Relaxed structures: amorphous SiO2/HfO2 with an oxide layer of 50% Lu and 50% Th

Each slab has the added oxide between SiO2 below and HfO2 above. Learned potentials melted, quenched and relaxed it. DFT then relaxed only its middle, for up to 12 steps.

A slab (Hf24Lu4O110Si24Th4), relaxed in r2SCAN:
166
Lattice="10.5 0 0 0 10.5 0 0 0 30" pbc="T T F"
O 8.393 4.509 5.43
O 8.244 7.063 5.42
O 7.973 9.884 5.504
O 0.347 5.81 5.641
O 7.394 2.097 5.772
O 5.726 4.216 5.905
O 3.001 4.612 5.934
Si 9.213 5.822 5.956
O 9.852 1.128 6.108
Si 7.237 3.66 6.209
Si 8.248 0.815 6.281
Si 8.273 8.459 6.261
O 0.649 3.451 6.352
Si 1.443 4.853 6.444
O 4.195 2.248 6.541
Si 4.308 3.884 6.628
O 9.821 8.393 6.698
Si 0.405 1.994 6.988
O 1.873 1.411 7.239
O 1.326 9.439 7.508
Si 3.43 1.327 7.629
O 9.158 5.789 7.583
O 7.431 8.527 7.677
O 3.8 10.243 7.733
O 7.784 0.582 7.834
O 7.485 3.846 7.821
O 1.698 5.361 7.975
Si 0.031 8.687 8.101
O 4.382 4.26 8.232
O 3.086 7.684 8.295
O 10.147 2.132 8.384
Si 2.68 9.255 8.356
Si 8.338 4.94 8.679
Si 7.905 9.722 8.715
Si 1.965 6.646 8.914
O 0.535 7.417 8.971
O 9.495 9.501 9.045
O 3.798 1.893 9.101
Si 4.368 3.335 9.564
O 9.515 4.227 9.605
Si 9.799 2.655 9.862
O 7.551 5.711 9.86
O 2.402 9.554 9.936
O 6.934 9.872 9.995
O 5.881 3.159 10.093
O 8.335 2.087 10.294
O 2.301 6.344 10.421
O 3.407 3.91 10.709
O 0.34 2.24 11.036
Si 7.067 2.72 11.058
Si 8.037 5.569 11.441
Si 1.78 9.445 11.434
O 0.243 9.063 11.534
Si 6.866 10.322 11.538
O 4.609 6.791 11.688
Si 3.042 6.753 11.786
O 9.54 5.932 11.853
O 6.584 1.443 11.96
O 7.499 4.033 11.98
O 2.038 0.411 12.085
Si 3.212 4.037 12.32
O 7.287 6.744 12.254
O 2.514 8.236 12.334
O 8.225 10.021 12.34
Si 1.155 1.744 12.382
O 5.721 9.644 12.462
O 2.16 2.93 12.825
O 2.613 5.498 12.761
Th 9.348 8.002 12.866
O 4.663 3.794 12.973
Lu 5.682 7.642 13.226
O 0.274 1.434 13.703
Lu 6.911 0.103 14.203
O 7.481 8.448 14.434
Th 6.152 3.726 14.482
O 5.518 1.648 14.826
O 10.478 8.114 14.793
O 6.268 6.02 14.917
O 4.093 7.483 14.88
O 8.619 2.876 15.221
O 8.693 0.133 15.321
Hf 10.195 1.371 15.583
O 4.157 4.876 15.569
Th 1.996 8.393 15.648
Si 4.864 6.313 15.683
O 3.207 10.234 15.824
O 6.192 9.992 16.218
Hf 4.651 0.809 16.469
O 0.798 2.894 16.648
Th 8.138 8.852 16.566
O 0.524 10.185 16.649
O 1.512 6.34 16.714
Lu 2.504 4.312 16.781
O 6.474 3.307 16.934
O 3.858 2.654 17.001
O 9.085 5.377 16.968
Hf 8.41 3.478 17.062
O 5.045 6.79 17.23
O 9.307 1.662 17.63
Hf 10.486 6.124 18.045
O 2.449 8.545 18.221
O 10.029 8.122 18.317
O 7.218 7.381 18.468
O 4.948 1.074 18.571
Hf 0.39 2.545 18.637
Hf 5.114 3.243 18.561
O 3.684 4.758 18.637
Si 5.846 6.545 18.609
Hf 0.865 9.761 18.599
O 7.894 9.793 18.599
O 1.834 1.088 18.681
O 1.132 4.507 18.687
O 6.393 5.037 18.891
O 9.071 3.524 19.134
O 9.406 6.119 19.845
O 4.973 6.937 19.91
Hf 8.432 8.219 19.909
Hf 3.459 0.819 19.975
Lu 7.817 0.829 20.028
O 9.969 10.372 20.039
O 6.631 2.834 20.112
Hf 3.332 8.179 20.056
O 3.791 2.798 20.165
Hf 2.523 4.431 20.271
Hf 7.95 4.718 20.253
O 4.601 9.742 20.384
O 1.965 9.722 20.483
O 1.098 2.845 20.597
O 2.052 6.546 20.66
O 7.597 9.483 21.239
O 7.465 6.845 21.364
O 9.795 8.105 21.594
O 9.14 4.081 21.804
O 4.05 4.559 21.926
O 6.681 1.177 22.035
O 6.578 4.624 22.045
Hf 10.475 10.089 22
O 4.067 1.179 22.086
O 9.388 1.281 22.064
O 4.117 8.028 22.05
O 1.296 4.651 22.269
Hf 0.626 6.648 22.252
Hf 5.557 2.905 22.422
Hf 0.225 2.849 22.529
Hf 5.663 6.439 22.452
O 1.368 0.993 22.593
O 1.389 8.596 22.799
Hf 5.464 10.118 22.765
Hf 8.239 7.86 23.123
O 6.263 8.387 23.254
Hf 8.15 4.552 23.447
O 9.542 6.285 23.459
Hf 8.018 1.239 23.6
Hf 2.844 4.654 23.571
O 8.978 9.76 23.562
Hf 2.943 1.375 23.733
Hf 3.084 8.001 23.709
O 6.911 2.991 23.93
O 7.112 6.226 23.949
O 4.19 2.975 23.962
O 4.269 6.267 23.971
O 1.814 6.41 24.013
O 9.386 2.908 24.081
O 1.713 2.984 24.134
O 3.645 9.956 24.157
O 6.401 0.295 24.34

A slab (Hf24Lu4O110Si24Th4), relaxed in r2SCAN:
166
Lattice="10.5 0 0 0 10.5 0 0 0 29" pbc="T T F"
O 4.413 2.258 5.003
O 3.94 5.146 5.053
O 2.058 3.404 5.192
O 4.41 7.723 5.307
O 5.436 10.142 5.394
O 2.868 0.084 5.464
Si 3.628 3.621 5.537
O 1.858 6.798 5.463
O 9.622 7.086 5.511
O 0.536 1.276 5.701
O 7.02 7.79 5.669
Si 4.308 0.776 5.752
Si 3.434 6.524 5.789
O 0.703 9.109 5.882
O 10.113 3.799 6.033
Si 5.616 8.594 5.958
Si 0.883 2.815 6.121
O 7.891 5.193 6.142
Si 0.564 7.515 6.139
Si 1.424 10.497 6.2
Si 8.194 6.815 6.263
Si 8.693 3.921 6.806
O 8.135 2.381 6.854
O 3.928 3.719 7.126
O 4.317 1.161 7.343
O 3.536 6.479 7.399
O 1.507 2.741 7.637
O 5.439 8.671 7.575
O 0.491 7.145 7.735
O 1.609 0.13 7.822
O 8.406 7.182 7.843
O 6.822 0.281 7.872
Si 7.302 1.797 8.138
Si 4.563 2.6 8.081
O 6.127 2.892 8.178
O 8.848 4.271 8.367
Si 1.221 1.483 8.624
Si 4.034 7.171 8.734
Si 6.03 9.64 8.725
Si 9.74 7.282 8.782
O 10.15 1.591 8.883
O 3.129 8.278 9.282
O 3.852 2.906 9.521
O 5.147 6.303 9.486
O 4.921 10.343 9.567
O 7.802 1.777 9.679
O 9.909 8.683 9.673
O 7.02 8.793 9.687
Si 8.824 4.688 9.905
O 9.665 6.087 9.919
O 2.004 1.27 10.026
Si 9.298 1.858 10.214
O 7.281 4.85 10.306
Si 3.037 2.325 10.817
O 9.498 3.411 10.767
Si 6.032 5.771 10.772
Lu 3.554 9.634 10.95
Si 9.804 9.445 11.137
O 9.685 0.631 11.206
Si 6.949 8.581 11.31
O 6.743 6.982 11.553
O 4.011 1.459 11.737
O 2.005 3.149 11.771
O 5.109 4.879 11.751
O 3.591 7.803 11.916
O 8.454 8.938 11.865
O 0.671 9.184 11.981
O 5.747 9.32 12.023
O 2.886 10.095 13.225
Si 5.179 4.642 13.356
Si 1.43 9.401 13.437
Th 0.691 2.773 13.592
O 6.4 3.524 13.593
Lu 4.506 8.336 13.564
Lu 4.16 1.472 13.864
O 3.941 3.863 14.012
O 8.996 3.335 14.111
O 5.444 6.097 14.065
O 1.732 7.969 14.141
O 5.412 10.353 14.306
O 0.494 10.455 14.295
Si 7.512 3.035 14.666
O 2.283 2.002 14.82
O 1.069 4.563 15.018
O 7.228 1.609 15.405
O 9.792 6.403 15.57
Hf 1.388 6.748 15.676
O 7.47 8.261 15.754
Hf 6.382 9.998 15.896
O 7.381 4.015 16.033
O 3.256 6.032 15.986
O 4.72 2.141 16.079
O 10.403 2.252 16.055
O 4.965 8.543 16.072
Hf 0.186 0.27 16.306
Th 3.05 3.685 16.276
Th 5.73 6.524 16.291
O 0.555 8.558 16.464
Th 9.707 4.359 16.577
Hf 9.152 7.933 16.785
O 8.838 10.137 16.899
Hf 6.285 2.574 17.267
O 5.126 4.439 17.307
O 0.887 5.666 17.52
O 6.139 0.384 17.78
O 8.212 6.34 17.781
O 1.255 0.619 17.9
O 8.181 1.871 18.162
O 4.962 6.63 18.406
O 2.176 3.311 18.545
O 9.274 8.568 18.834
O 4.871 2.608 18.879
Hf 8.176 10.35 18.92
O 7.024 3.896 19.223
O 4.191 9.41 19.213
Hf 5.099 4.722 19.342
O 10.27 3.433 19.417
Hf 4.864 0.753 19.549
Hf 1.268 1.76 19.454
Lu 1.304 5.117 19.497
O 6.914 8.697 19.604
Hf 8.339 7.011 19.698
Hf 8.478 2.754 19.903
Hf 5.114 7.898 19.871
O 9.737 0.843 20.069
O 3.337 5.576 20.195
O 6.79 0.844 20.267
O 2.964 0.999 20.257
O 9.963 6.019 20.261
O 6.48 6.113 20.302
O 1.326 2.081 21.874
O 4.828 2.078 21.871
O 8.328 2.078 21.872
O 1.327 7.331 21.881
O 4.826 7.329 21.876
O 8.332 7.328 21.879
O 1.329 4.805 22.074
O 4.828 4.804 22.072
O 8.331 4.803 22.071
O 1.329 10.053 22.071
O 4.83 10.053 22.068
O 8.333 10.052 22.071
Hf 3.079 0.668 22.356
Hf 6.582 0.666 22.356
Hf 10.081 0.668 22.358
Hf 3.079 5.919 22.364
Hf 6.58 5.917 22.362
Hf 10.079 5.919 22.365
Hf 1.328 3.331 23.46
Hf 4.829 3.329 23.457
Hf 8.329 3.329 23.458
Hf 1.329 8.584 23.464
Hf 4.83 8.582 23.46
Hf 8.331 8.581 23.462
O 3.081 2.037 23.827
O 6.579 2.037 23.825
O 10.076 2.036 23.83
O 3.085 7.288 23.836
O 6.577 7.289 23.831
O 10.077 7.286 23.84
O 3.078 4.477 23.887
O 6.579 4.477 23.885
O 10.079 4.476 23.887
O 3.079 9.73 23.884
O 6.581 9.73 23.883
O 10.082 9.728 23.887

A slab (Hf24Lu4O110Si24Th4), relaxed in r2SCAN:
166
Lattice="10.5 0 0 0 10.5 0 0 0 30" pbc="T T F"
O 0.461 9.756 5.443
O 0.655 1.933 5.548
O 9.621 7.134 5.638
O 3.019 0.403 5.876
O 9.746 4.379 5.942
Si 1.363 0.512 6.052
Si 9.87 8.713 6.137
O 8.379 9.39 6.126
Si 10.28 2.947 6.533
Si 9.252 5.818 6.586
O 5.738 10.232 6.556
Si 4.124 10.233 6.933
O 7.651 5.815 6.991
O 3.642 8.702 6.994
O 8.962 2.128 7.071
O 4.944 6.432 7.069
Si 7.14 9.61 7.184
O 2.16 6.698 7.532
O 0.056 8.493 7.589
O 1.25 0.537 7.669
Si 3.674 7.267 7.705
O 0.745 3.134 7.849
Si 6.43 6.566 7.784
O 6.796 8.162 7.847
O 10.139 5.967 7.942
Si 0.728 7.141 8.185
O 7.773 0.113 8.297
O 4.055 0.388 8.427
Si 8.644 1.46 8.523
Si 0.999 1.764 8.705
O 10.032 1.372 9.334
O 7.655 2.44 9.346
O 6.143 5.999 9.306
O 3.961 7.389 9.3
Si 3.656 1.206 9.813
O 0.676 7.417 9.793
O 2.039 1.441 9.876
O 3.983 2.831 9.999
Si 5.019 6.589 10.275
O 4.154 5.369 10.816
Si 7.511 2.431 10.935
O 8.651 7.915 10.919
O 4.209 0.272 11.044
Si 10.252 7.601 11.118
Si 3.559 3.934 11.151
O 6.181 1.7 11.402
O 5.876 7.369 11.384
O 1.974 4.285 11.547
O 7.764 3.918 11.596
O 8.738 1.75 11.829
O 6.72 9.662 11.781
Si 7.271 8.102 11.885
Si 5.592 0.31 11.958
O 10.435 6.187 11.958
O 0.46 8.739 12.044
O 4.289 3.377 12.472
Si 0.818 4.917 12.515
Si 8.777 3.152 12.675
O 10.253 3.729 12.782
O 7.74 7.568 13.311
Si 0.813 9.293 13.532
O 5.174 0.386 13.552
O 0.894 0.402 13.773
O 3.87 5.708 13.778
Si 4.279 4.184 13.87
O 7.95 3.006 14.027
O 1.139 5.367 14.051
O 2.228 8.715 14.117
Lu 9.305 6.869 14.54
O 10.008 8.947 14.483
O 5.721 4.112 14.648
O 7.625 0.477 14.732
O 3.327 3.272 14.843
Si 6.071 0.3 15.007
Si 7.276 3.937 15.142
Lu 2.592 6.713 15.088
Th 2.894 0.479 15.169
Hf 9.579 0.481 15.259
O 8.244 5.212 15.297
O 10.051 2.295 15.455
O 5.652 9.393 15.677
Lu 1.069 3.659 15.754
O 5.242 1.399 15.941
O 0.754 7.141 16.054
O 0.931 10.169 16.436
O 8.597 7.483 16.532
O 2.132 2.007 16.643
O 7.059 3.48 16.673
O 2.603 5.101 16.683
Th 4.571 3.524 16.926
O 5.41 5.907 16.942
Lu 6.505 7.951 16.941
O 9.009 10.248 17.026
Hf 10.305 8.486 17.119
O 3.345 10.196 17.107
O 0.05 4.523 17.438
Th 8.407 5.168 17.9
Hf 1.728 0.523 18.222
Hf 1.601 5.553 18.435
O 4.972 8.221 18.529
O 7.173 9.44 18.549
Th 5.087 0.092 18.682
O 3.497 1.875 18.702
O 10.47 6.924 18.67
O 10.458 1.62 18.779
O 7.105 6.807 18.843
O 7.076 1.54 18.879
Hf 5.051 6.091 18.921
O 3.051 6.853 18.937
O 0.235 9.506 18.912
Hf 8.74 0.325 18.997
O 3.759 4.443 18.973
O 6.28 4.325 19.119
O 2.836 9.953 19.606
O 8.834 4.037 19.805
O 1.432 4.247 19.972
Hf 7.034 2.928 20.317
Hf 10.44 2.888 20.347
Hf 3.284 2.989 20.348
Hf 6.976 8.286 20.327
Hf 10.301 8.097 20.417
Hf 3.507 8.283 20.362
O 8.709 9.499 20.513
O 5.334 9.56 20.648
O 5.152 2.149 20.8
O 5.206 6.918 20.844
O 8.743 1.71 20.858
O 1.707 1.821 20.86
O 8.696 7.008 20.906
O 1.656 7.409 20.927
O 3.445 3.006 22.509
O 6.946 3.007 22.509
O 10.448 3.005 22.512
O 3.448 8.256 22.507
O 6.95 8.257 22.506
O 10.45 8.257 22.505
O 3.447 0.479 22.702
O 6.949 0.481 22.703
O 10.447 0.478 22.705
O 3.448 5.729 22.704
O 6.945 5.729 22.704
O 10.444 5.729 22.706
Hf 1.697 1.593 22.993
Hf 5.198 1.594 22.991
Hf 8.699 1.594 22.994
Hf 1.696 6.843 22.989
Hf 5.197 6.844 22.99
Hf 8.695 6.843 22.991
Hf 3.446 4.256 24.094
Hf 6.944 4.257 24.093
Hf 10.446 4.257 24.095
Hf 3.447 9.507 24.091
Hf 6.948 9.508 24.091
Hf 10.447 9.504 24.093
O 1.698 0.152 24.519
O 5.196 0.153 24.516
O 8.696 0.154 24.52
O 1.697 2.961 24.466
O 5.196 2.961 24.464
O 8.698 2.962 24.466
O 1.696 5.402 24.517
O 5.196 5.403 24.518
O 8.693 5.403 24.52
O 1.696 8.211 24.46
O 5.199 8.213 24.461
O 8.697 8.212 24.462

A slab (Hf24Lu4O110Si24Th4), relaxed in r2SCAN:
166
Lattice="10.5 0 0 0 10.5 0 0 0 30" pbc="T T F"
O 3.448 8.718 5.466
O 0.634 7.739 5.621
O 6.03 9.548 5.596
O 8.596 8.468 5.954
O 4.009 0.845 6.062
O 7.993 0.663 6.227
Si 2.166 7.961 6.192
Si 4.506 9.771 6.177
O 9.42 3.087 6.346
O 9.349 5.873 6.438
O 2.666 6.396 6.418
Si 7.485 9.611 6.369
O 3.148 3.468 6.53
Si 9.773 7.464 6.51
O 10.472 0.589 6.612
Si 9.185 1.55 6.905
Si 3.411 1.947 7.125
Si 2.521 4.906 7.126
Si 9.834 4.478 7.151
O 0.948 4.583 7.3
O 1.863 9.152 7.306
Si 1.078 0.036 7.668
O 2.069 1.305 7.783
O 4.611 9.432 7.775
O 7.209 9.273 7.931
O 10.144 7.732 8.087
O 4.399 2.02 8.422
O 8.902 1.745 8.506
O 3.348 5.159 8.483
O 9.188 4.302 8.64
Si 5.838 8.989 8.729
Si 4.31 3.727 9.017
O 0.243 10.16 9.008
O 5.708 4.583 9.055
O 5.655 7.423 9.118
Si 9.214 2.964 9.541
Si 10.291 8.613 9.468
Si 5.81 6.013 9.906
O 5.762 9.936 10.025
O 0.16 2.649 10.191
O 0.756 7.659 10.412
O 8.977 8.881 10.4
O 3.73 3.527 10.502
O 7.264 5.945 10.611
O 8.215 3.421 10.746
O 4.602 6.005 11.01
O 2.051 5.464 11.172
O 9.797 5.538 11.206
Si 8.299 4.943 11.357
Si 0.69 6.342 11.42
Si 5.788 0.058 11.516
O 9.65 0.656 11.54
O 1.901 1.248 11.512
Si 0.354 1.781 11.549
Si 3.519 4.825 11.472
O 5.876 1.621 11.812
Si 8.819 9.77 11.774
O 7.22 9.907 12.113
O 4.213 10.175 12.075
Si 2.886 0.55 12.62
O 0.07 2.678 12.86
O 7.804 4.794 12.898
O 3.943 4.433 12.951
O 0.841 6.735 12.967
O 9.66 9.046 12.985
O 1.841 9.818 13.075
Th 3.022 7.687 13.538
Th 5.623 2.922 13.648
O 3.299 1.547 13.805
Si 0.405 9.556 13.944
Si 7.826 5.096 14.548
O 7.828 1.948 14.62
Hf 9.834 2.293 14.639
O 10.431 0.377 14.671
O 4.226 9.075 14.754
O 8.078 6.657 14.897
O 0.993 8.396 14.882
O 6.434 4.508 15.028
O 3.059 6.402 15.026
O 9.182 4.339 15.114
Lu 10.388 6.501 15.056
O 5.225 1.914 15.555
O 0.914 2.616 15.879
O 6.591 9.624 15.982
Si 4.995 9.206 16.152
Th 3.071 1.963 16.26
O 0.883 5.249 16.322
Lu 7.041 1.21 16.449
Lu 7.613 7.81 16.795
O 4.044 3.903 16.94
O 9.661 7.348 16.87
O 5.084 7.728 16.89
Lu 2.81 5.715 16.982
O 4.258 10.353 17.087
O 8.998 1.593 17.343
Th 10.325 3.835 17.737
O 7.013 6.355 18.415
O 8.801 9.195 18.411
O 0.857 1.885 18.526
O 6.117 2.001 18.532
O 1.932 4.191 18.499
O 1.719 6.81 18.482
O 3.574 1.964 18.601
O 0.893 9.429 18.593
Hf 9.987 0.422 18.745
Hf 10.315 7.59 18.741
O 6.251 9.264 18.709
Hf 4.635 3.715 18.931
Hf 5.198 7.409 18.947
O 4.056 5.763 19.044
O 9.786 5.661 19.106
Hf 4.717 0.231 19.155
O 3.8 8.788 19.436
O 8.539 3.645 19.572
Hf 2.046 5.485 20.093
Hf 7.952 5.68 20.085
O 8.565 0.599 20.162
Hf 2.055 2.263 20.156
Hf 7.326 2.251 20.185
Hf 7.597 9.212 20.201
O 8.794 7.559 20.346
Hf 2.038 9.317 20.253
O 3.237 0.497 20.488
O 3.428 3.784 20.512
O 6.149 4.004 20.468
O 6.059 0.434 20.685
O 0.722 0.466 20.655
O 0.82 3.922 20.713
O 1.061 7.484 20.699
O 6.195 7.473 20.681
O 2.03 2.219 22.31
O 7.28 2.209 22.311
O 2.033 5.707 22.305
O 7.282 5.711 22.308
O 2.033 9.21 22.309
O 7.283 9.205 22.31
O 4.755 2.208 22.504
O 10.003 2.213 22.501
O 4.757 5.708 22.501
O 10.006 5.711 22.498
O 4.757 9.207 22.501
O 10.008 9.214 22.503
Hf 0.621 0.464 22.794
Hf 5.872 0.458 22.794
Hf 0.624 3.962 22.791
Hf 5.872 3.96 22.794
Hf 0.624 7.46 22.789
Hf 5.875 7.458 22.794
Hf 3.287 2.21 23.892
Hf 8.537 2.211 23.894
Hf 3.288 5.708 23.89
Hf 8.54 5.709 23.891
Hf 3.288 9.207 23.892
Hf 8.538 9.208 23.893
O 1.994 0.466 24.263
O 4.434 0.457 24.317
O 7.244 0.459 24.264
O 9.685 0.461 24.319
O 1.995 3.966 24.267
O 4.437 3.959 24.317
O 7.247 3.963 24.264
O 9.688 3.961 24.317
O 1.996 7.459 24.261
O 4.437 7.458 24.318
O 7.247 7.46 24.267
O 9.688 7.459 24.314

A slab (Hf24Lu4O110Si24Th4), relaxed in r2SCAN:
166
Lattice="10.5 0 0 0 10.5 0 0 0 29" pbc="T T F"
O 6.463 9.793 5.048
O 0.962 0.732 5.101
O 8.982 10.395 5.108
O 3.79 0.089 5.329
O 9.45 2.54 5.349
O 8.366 7.775 5.285
O 7.145 3.904 5.428
Si 7.912 9.303 5.626
Si 9.97 1.032 5.709
O 9.337 5.275 5.658
O 4.889 5.607 5.731
O 4.597 8.189 5.776
Si 5.062 9.721 5.886
Si 2.286 0.317 5.965
O 4.737 3.018 5.971
Si 8.681 3.822 5.996
Si 5.747 4.28 6.163
Si 9.066 6.73 6.34
Si 4.341 6.861 6.636
O 0.046 7.358 6.67
O 1.889 9.407 6.677
O 2.49 1.681 6.839
O 2.732 6.909 6.982
Si 3.699 2.698 7.161
Si 1.471 7.931 7.234
O 9.979 0.842 7.324
O 7.829 9.237 7.26
O 5.452 10.163 7.425
O 8.748 3.639 7.616
O 8.011 6.479 7.6
O 3.157 4.156 7.702
O 6.177 4.528 7.714
O 5.326 6.929 7.946
O 0.675 4.201 8.34
Si 6.609 5.971 8.321
Si 6.807 9.943 8.315
O 7.504 1.014 8.399
Si 8.961 1.533 8.35
O 4.516 2.015 8.38
O 1.315 8.101 8.812
Si 9.755 3.897 8.943
Si 2.199 4.349 8.991
O 9.627 2.357 9.535
O 2.289 5.787 9.695
O 6.492 9.547 9.794
O 6.636 5.747 9.891
Si 4.19 2.399 9.965
O 2.68 3.131 9.952
O 9.35 4.998 9.961
Si 1.735 7.26 10.121
O 5.248 3.527 10.499
O 4.156 1.083 10.881
O 2.826 8.156 10.897
O 0.393 7.112 10.986
O 9.082 9.233 11.011
Si 6.168 4.722 11.104
O 7.608 4.102 11.633
Si 8.936 5.021 11.552
Si 9.631 7.885 11.658
O 8.56 6.603 11.795
Lu 5.71 10.194 11.786
O 5.642 5.585 12.323
O 10.087 4.39 12.437
Si 3.373 7.892 12.433
O 4.915 8.329 12.56
O 7 1.159 12.742
O 3.118 6.336 12.716
O 1.663 2.862 12.771
Th 2.361 0.806 12.9
Lu 8.874 10.39 12.857
O 9.989 8.327 13.168
O 0.268 0.517 13.478
O 4.418 0.538 13.48
O 2.556 8.877 13.463
O 7.191 9.056 13.476
Si 0.604 3.75 13.582
Th 6.829 6.734 13.897
O 4.547 3.544 14.008
Hf 5.789 1.922 14.26
O 1.444 4.97 14.252
Hf 3.495 5.261 14.319
O 8.825 6.072 14.477
O 10.234 2.985 14.739
Th 0.472 7.282 14.974
Si 7.186 9.59 15.094
O 8.676 10.223 15.145
O 4.955 6.444 15.154
O 2.269 1.197 15.345
O 5.991 0.114 15.37
O 2.619 7.01 15.418
O 7.219 2.736 15.476
Lu 0.013 0.811 15.648
Th 4.001 8.764 15.635
Lu 8.878 4.4 15.782
O 6.69 8.225 15.815
O 4.657 2.138 16.214
O 0.889 9.285 16.2
O 6.846 5.107 16.283
O 0.127 5.669 16.387
Si 3.253 1.43 16.62
Hf 6.123 3.232 17.13
O 3.679 10.462 17.248
O 4.261 4.519 17.372
Hf 5.575 6.143 17.474
O 4.192 7.735 17.589
O 9.883 0.514 17.732
O 9.178 4.32 17.869
O 9.469 7.751 17.909
O 2.621 2.103 17.953
Hf 0.363 9.214 18.187
Hf 0.123 5.813 18.344
O 7.291 2.213 18.43
O 1.464 7.398 18.567
O 6.298 4.507 18.752
O 6.642 7.02 18.806
O 1.515 4.588 18.974
O 7.266 9.779 19.07
Hf 8.529 0.78 19.245
Hf 3.362 4.178 19.194
O 1.928 9.772 19.326
Hf 3.356 0.642 19.387
Hf 3.227 7.89 19.389
Hf 8.111 8.044 19.409
Hf 8.131 4.057 19.476
O 4.04 6.037 19.784
O 4.238 2.459 19.907
O 9.274 5.923 19.903
O 4.402 9.515 19.897
O 9.693 9.536 19.913
O 9.387 2.523 19.978
O 3.068 0.764 21.547
O 8.321 0.77 21.532
O 8.321 4.266 21.533
O 3.071 7.752 21.546
O 8.323 7.764 21.53
O 3.069 4.253 21.553
O 0.346 0.766 21.742
O 5.591 0.766 21.73
O 0.346 4.264 21.745
O 5.593 4.264 21.736
O 0.349 7.766 21.737
O 5.595 7.762 21.726
Hf 4.474 2.514 22.032
Hf 9.73 2.516 22.024
Hf 4.476 6.012 22.031
Hf 9.732 6.016 22.02
Hf 4.478 9.512 22.024
Hf 9.733 9.516 22.021
Hf 1.813 0.762 23.133
Hf 7.062 0.766 23.115
Hf 1.812 4.261 23.137
Hf 7.065 4.266 23.118
Hf 1.813 7.761 23.131
Hf 7.064 7.765 23.113
O 3.105 2.506 23.511
O 8.352 2.519 23.49
O 3.104 6.01 23.506
O 8.353 6.02 23.485
O 3.105 9.507 23.494
O 5.913 9.516 23.545
O 8.352 9.516 23.482
O 0.661 2.513 23.561
O 5.913 2.516 23.552
O 0.661 6.016 23.558
O 5.914 6.019 23.552
O 0.662 9.513 23.559
